Relaxed structures: Fd-3m YNi2(100) on Pm-3m NdHg(110)

5 cells of YNi2(100) on 6 of NdHg(110), with [031] along [1-10]; the film is strained by +1.5% and −4.3% in the plane and +1.6% along its normal. The learned potential PET-MAD placed the film on the substrate, for up to three pairs of terminations. DFT then relaxed up to 6 Å on each side of the interface, with the rest of the substrate held and the rest of the film rigid, and the same atoms of each slab alone.

The interface (30 Hg, 30 Nd, 70 Ni and 35 Y atoms), relaxed in r2SCAN+rVV10:
165
Lattice="0 10.7481 0 -11.4001 0 0 0 0 38.4" pbc="T T F"
Nd -7.604 5.356 6.627
Nd -3.804 5.356 6.627
Nd -0.004 5.356 6.627
Nd -7.604 10.73 6.627
Nd -3.804 10.73 6.627
Nd -0.004 10.73 6.627
Hg -9.504 2.67 6.871
Hg -5.704 2.67 6.871
Hg -1.904 2.67 6.871
Hg -9.504 8.044 6.871
Hg -5.704 8.044 6.871
Hg -1.904 8.044 6.871
Hg -9.491 5.372 9.323
Hg -5.691 5.372 9.323
Hg -1.891 5.372 9.323
Hg -9.491 10.747 9.323
Hg -5.691 10.747 9.323
Hg -1.891 10.747 9.323
Nd -7.599 2.682 9.607
Nd -3.799 2.682 9.607
Nd 0.001 2.682 9.607
Nd -7.599 8.056 9.607
Nd -3.799 8.056 9.607
Nd 0.001 8.056 9.607
Nd -7.6 0 12.332
Nd -3.8 0 12.332
Nd 0 0 12.332
Hg -9.5 2.687 12.332
Hg -5.7 2.687 12.332
Hg -1.9 2.687 12.332
Nd -7.6 5.374 12.332
Nd -3.8 5.374 12.332
Nd 0 5.374 12.332
Hg -9.5 8.061 12.332
Hg -5.7 8.061 12.332
Hg -1.9 8.061 12.332
Hg -5.638 5.193 14.872
Hg -9.563 5.54 14.873
Hg -1.9 10.74 14.887
Hg -5.73 0.021 15.036
Nd -7.648 2.598 15.042
Nd -11.334 2.804 15.047
Hg -1.901 5.367 14.971
Nd -3.873 7.93 15.043
Nd -7.555 8.138 15.044
Hg -9.472 10.715 15.022
Nd -3.725 2.604 15.172
Nd -0.075 8.129 15.176
Nd -7.599 5.364 17.362
Nd -0.026 0.512 17.579
Hg -5.78 2.572 17.633
Hg -9.418 8.148 17.635
Nd -3.758 10.203 17.579
Nd -3.794 5.174 17.677
Nd -0.005 5.544 17.68
Hg -9.485 2.964 17.858
Hg -5.707 7.759 17.852
Nd -7.594 10.731 18.343
Hg -2.693 2.29 18.533
Hg -1.094 8.43 18.55
Ni -7.609 2.65 19.782
Ni -7.582 8.059 19.781
Ni -9.753 1.434 19.924
Ni -5.252 3.907 19.895
Ni -9.94 6.803 19.894
Ni -5.437 9.277 19.925
Ni -0.836 0.488 20.024
Ni -2.94 4.731 20.045
Ni -0.851 5.979 20.048
Ni -2.957 10.218 20.028
Y -5.122 1.222 20.429
Y -0.474 3.25 20.376
Y -3.318 7.458 20.379
Y -10.062 9.491 20.433
Y -7.597 5.353 20.544
Ni -8.088 1.028 21.586
Ni -9.254 3.183 21.64
Ni -5.938 7.525 21.64
Ni -7.104 9.68 21.586
Ni -2.449 1.121 21.704
Ni -3.604 3.212 21.701
Ni -10.421 5.327 21.69
Ni -4.771 5.381 21.69
Ni -0.186 7.498 21.7
Ni -1.341 9.588 21.704
Y -10.983 1.025 22.482
Y -6.453 3.186 22.471
Y -1.895 5.354 22.506
Y -8.738 7.521 22.472
Y -4.21 9.685 22.483
Ni -6.452 0.513 23.402
Ni -4.187 1.603 23.443
Ni -1.878 2.682 23.438
Ni -11.006 3.711 23.413
Ni -8.717 4.812 23.414
Ni -6.475 5.896 23.413
Ni -4.186 6.997 23.413
Ni -1.914 8.026 23.437
Ni -11.004 9.106 23.443
Ni -8.74 10.195 23.401
Y -8.729 2.129 24.289
Y -4.19 4.289 24.298
Y -11.002 6.422 24.298
Y -6.463 8.582 24.289
Y -1.896 10.729 24.278
Ni -5.886 2.129 25.22
Ni -0.185 2.13 25.224
Ni -7.025 4.28 25.224
Ni -1.325 4.279 25.22
Ni -8.165 6.428 25.22
Ni -2.465 6.429 25.224
Ni -9.305 8.579 25.224
Ni -3.606 8.578 25.22
Ni -10.446 10.728 25.22
Ni -4.745 10.729 25.224
Y -3.039 2.13 26.141
Y -9.879 4.28 26.141
Y -5.319 6.43 26.141
Y -0.759 8.579 26.141
Y -7.599 10.729 26.141
Ni -0.76 0.515 27.019
Ni -9.879 1.596 27.017
Ni -7.601 2.665 27.019
Ni -5.319 3.745 27.017
Ni -3.041 4.814 27.019
Ni -0.759 5.895 27.017
Ni -9.881 6.964 27.019
Ni -7.599 8.044 27.017
Ni -5.321 9.114 27.019
Ni -3.039 10.194 27.017
Y -5.319 1.056 27.871
Y -0.759 3.206 27.871
Y -7.599 5.356 27.871
Y -3.039 7.505 27.871
Y -9.879 9.655 27.871
Ni -2.457 1.043 28.846
Ni -8.185 1.07 28.847
Ni -9.297 3.193 28.846
Ni -3.625 3.22 28.847
Ni -4.737 5.342 28.846
Ni -10.465 5.369 28.847
Ni -5.905 7.519 28.847
Ni -0.177 7.492 28.846
Ni -7.017 9.642 28.846
Ni -1.345 9.668 28.847
Y -11.023 1.054 29.677
Y -6.463 3.204 29.677
Y -1.903 5.353 29.677
Y -8.743 7.503 29.677
Y -4.183 9.652 29.677
Ni -6.463 0.537 30.523
Ni -4.187 1.573 30.521
Ni -1.903 2.687 30.523
Ni -11.027 3.723 30.521
Ni -8.743 4.836 30.523
Ni -6.467 5.872 30.521
Ni -4.183 6.986 30.523
Ni -1.907 8.022 30.521
Ni -11.023 9.136 30.523
Ni -8.747 10.172 30.521
Y -8.743 2.127 31.586
Y -4.183 4.277 31.586
Y -11.023 6.426 31.586
Y -6.463 8.576 31.586
Y -1.903 10.726 31.586

The strained slab of Fd-3m YNi2(100) alone (70 Ni and 35 Y atoms), relaxed in r2SCAN+rVV10:
105
Lattice="0 10.7481 0 -11.4001 0 0 0 0 25.6" pbc="T T F"
Ni -0.769 0.504 7.038
Ni -9.854 1.599 7.036
Ni -7.613 2.655 7.036
Ni -5.295 3.744 7.037
Ni -3.049 4.797 7.036
Ni -0.739 5.899 7.038
Ni -9.891 6.954 7.037
Ni -7.573 8.044 7.036
Ni -5.334 9.102 7.035
Ni -3.017 10.192 7.038
Y -5.328 1.044 7.212
Y -0.737 3.207 7.214
Y -7.586 5.352 7.213
Y -3.061 7.486 7.211
Y -9.848 9.66 7.211
Ni -8.159 1.028 8.648
Ni -2.467 1.075 8.646
Ni -9.306 3.225 8.647
Ni -3.6 3.173 8.648
Ni -10.439 5.327 8.646
Ni -4.748 5.371 8.646
Ni -5.88 7.474 8.648
Ni -0.186 7.525 8.647
Ni -1.32 9.623 8.646
Ni -7.027 9.672 8.648
Y -11.014 1.049 9.422
Y -6.452 3.2 9.423
Y -1.893 5.35 9.421
Y -8.735 7.499 9.422
Y -4.172 9.649 9.422
Ni -6.456 0.509 10.385
Ni -4.171 1.59 10.385
Ni -1.896 2.658 10.384
Ni -11.012 3.741 10.383
Ni -8.736 4.809 10.385
Ni -6.451 5.89 10.384
Ni -4.175 6.958 10.384
Ni -1.891 8.04 10.385
Ni -11.016 9.108 10.385
Ni -8.732 10.19 10.384
Y -8.734 2.126 11.268
Y -4.173 4.276 11.268
Y -11.014 6.425 11.268
Y -6.453 8.575 11.268
Y -1.893 10.725 11.267
Ni -5.883 2.124 12.178
Ni -0.182 2.125 12.182
Ni -7.022 4.275 12.182
Ni -1.323 4.274 12.178
Ni -8.163 6.424 12.178
Ni -2.462 6.425 12.182
Ni -9.303 8.574 12.182
Ni -3.603 8.573 12.178
Ni -10.443 10.723 12.178
Ni -4.742 10.724 12.182
Y -3.036 2.126 13.098
Y -9.876 4.275 13.098
Y -5.316 6.425 13.098
Y -0.756 8.574 13.098
Y -7.596 10.724 13.098
Ni -0.758 0.51 13.976
Ni -9.876 1.591 13.975
Ni -7.598 2.66 13.976
Ni -5.316 3.74 13.975
Ni -3.038 4.809 13.976
Ni -0.756 5.89 13.975
Ni -9.878 6.959 13.976
Ni -7.596 8.04 13.975
Ni -5.318 9.109 13.976
Ni -3.036 10.189 13.975
Y -5.316 1.052 14.828
Y -0.756 3.201 14.828
Y -7.596 5.351 14.828
Y -3.036 7.5 14.828
Y -9.876 9.65 14.828
Ni -2.454 1.038 15.803
Ni -8.182 1.065 15.805
Ni -9.294 3.188 15.803
Ni -3.622 3.215 15.805
Ni -4.734 5.337 15.803
Ni -10.462 5.364 15.805
Ni -5.902 7.514 15.805
Ni -0.174 7.487 15.803
Ni -7.014 9.637 15.803
Ni -1.342 9.664 15.805
Y -11.02 1.049 16.634
Y -6.46 3.199 16.634
Y -1.9 5.348 16.634
Y -8.74 7.498 16.634
Y -4.18 9.648 16.634
Ni -6.46 0.532 17.481
Ni -4.184 1.568 17.479
Ni -1.9 2.682 17.481
Ni -11.024 3.718 17.479
Ni -8.74 4.832 17.481
Ni -6.464 5.868 17.479
Ni -4.18 6.981 17.481
Ni -1.904 8.017 17.479
Ni -11.02 9.131 17.481
Ni -8.744 10.167 17.479
Y -8.74 2.122 18.544
Y -4.18 4.272 18.544
Y -11.02 6.422 18.544
Y -6.46 8.571 18.544
Y -1.9 10.721 18.544

The interface (30 Hg, 30 Nd, 70 Ni and 35 Y atoms), relaxed in r2SCAN+rVV10:
165
Lattice="0 10.7481 0 -11.4001 0 0 0 0 38.4" pbc="T T F"
Nd -7.604 5.356 6.587
Nd -3.804 5.356 6.587
Nd -0.004 5.356 6.587
Nd -7.604 10.73 6.587
Nd -3.804 10.73 6.587
Nd -0.004 10.73 6.587
Hg -9.504 2.67 6.832
Hg -5.704 2.67 6.832
Hg -1.904 2.67 6.832
Hg -9.504 8.044 6.832
Hg -5.704 8.044 6.832
Hg -1.904 8.044 6.832
Hg -9.491 5.372 9.283
Hg -5.691 5.372 9.283
Hg -1.891 5.372 9.283
Hg -9.491 10.747 9.283
Hg -5.691 10.747 9.283
Hg -1.891 10.747 9.283
Nd -7.599 2.682 9.567
Nd -3.799 2.682 9.567
Nd 0.001 2.682 9.567
Nd -7.599 8.056 9.567
Nd -3.799 8.056 9.567
Nd 0.001 8.056 9.567
Nd -7.6 0 12.292
Nd -3.8 0 12.292
Nd 0 0 12.292
Hg -9.5 2.687 12.292
Hg -5.7 2.687 12.292
Hg -1.9 2.687 12.292
Nd -7.6 5.374 12.292
Nd -3.8 5.374 12.292
Nd 0 5.374 12.292
Hg -9.5 8.061 12.292
Hg -5.7 8.061 12.292
Hg -1.9 8.061 12.292
Hg -1.817 10.42 14.736
Nd -3.787 2.934 14.828
Hg -1.866 5.508 14.771
Nd -0.173 2.464 14.997
Hg -5.866 5.449 15.011
Nd -11.293 7.973 15.026
Nd -3.866 7.953 15.018
Hg -5.739 10.736 14.954
Nd -7.608 2.61 15.059
Hg -9.501 10.706 15.14
Hg -9.667 5.129 15.323
Nd -7.62 8.111 15.451
Nd -3.372 0.672 17.121
Hg -5.463 3.609 17.273
Hg -9.621 2.202 17.367
Hg -1.826 8.133 17.538
Nd -1.18 4.441 17.554
Hg -5.512 9.056 17.567
Hg -9.794 7.211 17.657
Nd -10.786 9.988 18.477
Nd -6.732 0.914 18.692
Nd -8.207 4.782 18.658
Nd -4.253 6.544 18.657
Hg -1.25 1.797 19.158
Y -7.549 8.249 19.784
Y -4.586 3.442 20.019
Y -0.473 6.537 19.958
Y -2.886 9.975 20.063
Y -9.741 1.991 20.322
Ni -9.663 9.87 21.15
Ni -7.468 0.15 21.198
Ni -5.031 1.098 21.184
Ni -0.494 3.464 21.176
Ni -9.656 4.523 21.221
Ni -7.277 5.569 21.163
Ni -5.078 6.508 21.215
Ni -0.536 8.813 21.245
Ni -2.74 2.127 21.284
Ni -2.807 7.619 21.257
Y -2.657 5.012 21.938
Y -7.209 2.898 21.956
Y -9.561 7.15 22.005
Y -5.258 9.189 21.958
Y -0.602 0.632 22.058
Ni -9.098 0.726 22.939
Ni -4.452 2.801 22.939
Ni -5.58 4.922 22.908
Ni -11.344 5.038 22.938
Ni -6.798 7.123 22.941
Ni -7.959 9.256 22.93
Ni -3.403 0.574 22.97
Ni -10.226 2.849 22.973
Ni -1.047 7.137 22.961
Ni -2.275 9.255 22.973
Y -6.221 0.672 23.85
Y -1.658 2.845 23.869
Y -8.486 4.951 23.854
Y -3.936 7.109 23.854
Y -10.771 9.264 23.885
Ni -8.49 2.282 24.744
Ni -6.2 3.351 24.744
Ni -3.925 4.427 24.745
Ni -1.665 0.126 24.772
Ni -10.78 1.211 24.762
Ni -1.65 5.519 24.759
Ni -10.763 6.588 24.761
Ni -8.491 7.655 24.759
Ni -6.23 8.725 24.754
Ni -3.958 9.783 24.763
Y -3.935 1.737 25.638
Y -10.774 3.901 25.64
Y -6.215 6.037 25.632
Y -1.664 8.19 25.645
Y -8.49 10.347 25.642
Ni -6.785 1.742 26.562
Ni -1.085 1.742 26.559
Ni -7.925 3.891 26.559
Ni -2.225 3.892 26.562
Ni -9.065 6.042 26.562
Ni -3.365 6.041 26.559
Ni -10.205 8.19 26.559
Ni -4.505 8.191 26.562
Ni -11.345 10.341 26.562
Ni -5.645 10.34 26.559
Y -9.639 1.742 27.485
Y -5.079 3.891 27.485
Y -0.519 6.041 27.485
Y -7.359 8.191 27.485
Y -2.799 10.34 27.485
Ni -7.342 0.139 28.346
Ni -5.095 1.194 28.348
Ni -2.782 2.288 28.346
Ni -0.535 3.344 28.348
Ni -9.622 4.438 28.346
Ni -7.375 5.494 28.348
Ni -5.062 6.588 28.346
Ni -2.815 7.643 28.348
Ni -0.502 8.737 28.346
Ni -9.655 9.793 28.348
Y -0.517 0.666 29.285
Y -7.357 2.816 29.285
Y -2.797 4.966 29.285
Y -9.637 7.115 29.285
Y -5.077 9.265 29.285
Ni -9.063 0.643 30.07
Ni -3.368 0.691 30.07
Ni -10.208 2.841 30.07
Ni -4.503 2.792 30.07
Ni -11.343 4.942 30.07
Ni -5.648 4.99 30.07
Ni -6.783 7.092 30.07
Ni -1.087 7.14 30.07
Ni -2.223 9.241 30.07
Ni -7.928 9.29 30.07
Y -6.216 0.666 31.42
Y -1.656 2.815 31.42
Y -8.496 4.965 31.42
Y -3.936 7.114 31.42
Y -10.776 9.264 31.42
Ni -1.644 0.124 31.682
Ni -10.783 1.208 31.68
Ni -8.484 2.273 31.682
Ni -6.223 3.357 31.68
Ni -3.924 4.423 31.682
Ni -1.663 5.507 31.68
Ni -10.764 6.572 31.682
Ni -8.503 7.657 31.68
Ni -6.204 8.722 31.682
Ni -3.943 9.806 31.68

The strained slab of Fd-3m YNi2(100) alone (70 Ni and 35 Y atoms), relaxed in r2SCAN+rVV10:
105
Lattice="0 10.7481 0 -11.4001 0 0 0 0 25.6" pbc="T T F"
Y -5.088 3.924 7.041
Y -0.522 6.068 7.037
Y -7.309 8.141 7.034
Y -2.744 10.283 7.043
Y -9.624 1.751 7.051
Ni -7.338 0.155 8.108
Ni -5.066 1.177 8.109
Ni -2.772 2.292 8.109
Ni -0.504 3.318 8.106
Ni -9.607 4.444 8.108
Ni -7.353 5.468 8.092
Ni -5.044 6.599 8.094
Ni -2.792 7.62 8.096
Ni -0.485 8.749 8.092
Ni -9.633 9.78 8.109
Y -0.502 0.662 8.966
Y -7.332 2.808 8.967
Y -2.775 4.953 8.959
Y -9.618 7.112 8.957
Y -5.065 9.267 8.959
Ni -3.334 0.645 9.778
Ni -9.064 0.675 9.788
Ni -10.175 2.798 9.789
Ni -4.503 2.826 9.777
Ni -5.614 4.945 9.786
Ni -11.344 4.979 9.773
Ni -6.781 7.124 9.784
Ni -1.057 7.095 9.784
Ni -7.894 9.242 9.772
Ni -2.224 9.274 9.787
Y -6.199 0.661 10.77
Y -1.639 2.81 10.769
Y -8.481 4.961 10.765
Y -3.919 7.11 10.762
Y -10.759 9.259 10.767
Ni -1.644 0.118 11.637
Ni -10.754 1.203 11.639
Ni -8.485 2.269 11.639
Ni -6.194 3.353 11.637
Ni -3.924 4.421 11.636
Ni -1.633 5.5 11.635
Ni -10.765 6.571 11.634
Ni -8.474 7.649 11.634
Ni -6.205 8.719 11.635
Ni -3.915 9.799 11.636
Y -3.919 1.736 12.513
Y -10.76 3.888 12.515
Y -6.2 6.037 12.513
Y -1.64 8.184 12.514
Y -8.479 10.333 12.514
Ni -6.769 1.736 13.435
Ni -1.069 1.735 13.431
Ni -7.909 3.885 13.431
Ni -2.209 3.886 13.435
Ni -9.049 6.035 13.435
Ni -3.349 6.035 13.431
Ni -10.189 8.184 13.431
Ni -4.489 8.185 13.435
Ni -11.329 10.335 13.435
Ni -5.629 10.334 13.431
Y -9.623 1.736 14.357
Y -5.063 3.885 14.357
Y -0.503 6.035 14.357
Y -7.343 8.185 14.357
Y -2.783 10.334 14.357
Ni -7.325 0.133 15.219
Ni -5.079 1.188 15.22
Ni -2.765 2.282 15.219
Ni -0.519 3.338 15.22
Ni -9.605 4.432 15.219
Ni -7.359 5.487 15.22
Ni -5.045 6.582 15.219
Ni -2.799 7.637 15.22
Ni -0.485 8.731 15.219
Ni -9.639 9.787 15.22
Y -0.501 0.66 16.157
Y -7.341 2.81 16.157
Y -2.781 4.96 16.157
Y -9.621 7.109 16.157
Y -5.061 9.259 16.157
Ni -9.047 0.637 16.942
Ni -3.351 0.685 16.943
Ni -10.191 2.835 16.943
Ni -4.487 2.786 16.942
Ni -11.327 4.936 16.942
Ni -5.631 4.984 16.943
Ni -6.767 7.086 16.942
Ni -1.071 7.134 16.943
Ni -2.207 9.235 16.942
Ni -7.911 9.284 16.943
Y -6.2 0.659 18.292
Y -1.64 2.809 18.292
Y -8.48 4.959 18.292
Y -3.92 7.108 18.292
Y -10.76 9.258 18.292
Ni -1.628 0.117 18.555
Ni -10.767 1.202 18.552
Ni -8.468 2.267 18.555
Ni -6.207 3.351 18.552
Ni -3.908 4.417 18.555
Ni -1.647 5.501 18.552
Ni -10.748 6.566 18.555
Ni -8.487 7.651 18.552
Ni -6.188 8.716 18.555
Ni -3.927 9.8 18.552
